Relaxed structures: CN

Biaxial strain was applied to CN in the (010) plane. Positive strain is tensile. The atoms and the rest of the lattice relaxed, so that the only stress is the imposed one.

CN (Pnnm), +0.8% biaxial strain in the (010) plane, relaxed in r2SCAN (VASP):
{"group": "Pnnm", "cell": {"a": 3.969, "b": 5.273, "c": 2.385}, "sites": [["C", "4g", 0.0474, 0.1466, 0], ["N", "4g", 0.2393, 0.1935, 0.5]]}

CN (Pnnm), +0.8% biaxial strain in the (010) plane, relaxed in PBEsol (Quantum ESPRESSO):
{"group": "Pnnm", "cell": {"a": 3.964, "b": 5.26, "c": 2.383}, "sites": [["C", "4g", 0.0467, 0.1471, 0], ["N", "4g", 0.2387, 0.194, 0.5]]}

CN (Pnnm), +1.6% biaxial strain in the (010) plane, relaxed in r2SCAN (VASP):
{"group": "Pnnm", "cell": {"a": 4.0, "b": 5.251, "c": 2.404}, "sites": [["C", "4g", 0.0454, 0.1474, 0], ["N", "4g", 0.2355, 0.1955, 0.5]]}

CN (Pnnm), +1.6% biaxial strain in the (010) plane, relaxed in PBEsol (Quantum ESPRESSO):
{"group": "Pnnm", "cell": {"a": 3.995, "b": 5.237, "c": 2.402}, "sites": [["C", "4g", 0.0446, 0.148, 0], ["N", "4g", 0.2346, 0.1962, 0.5]]}

CN (Pnnm), +2.4% biaxial strain in the (010) plane, relaxed in PBEsol (Quantum ESPRESSO):
{"group": "Pnnm", "cell": {"a": 4.027, "b": 5.215, "c": 2.42}, "sites": [["C", "4g", 0.0418, 0.149, 0], ["N", "4g", 0.2296, 0.199, 0.5]]}

CN (Pnnm), +2.4% biaxial strain in the (010) plane, other dimensions held, relaxed in PBEsol (Quantum ESPRESSO):
{"group": "Pnnm", "cell": {"a": 4.027, "b": 5.282, "c": 2.42}, "sites": [["C", "4g", 0.0413, 0.1486, 0], ["N", "4g", 0.2288, 0.1995, 0.5]]}
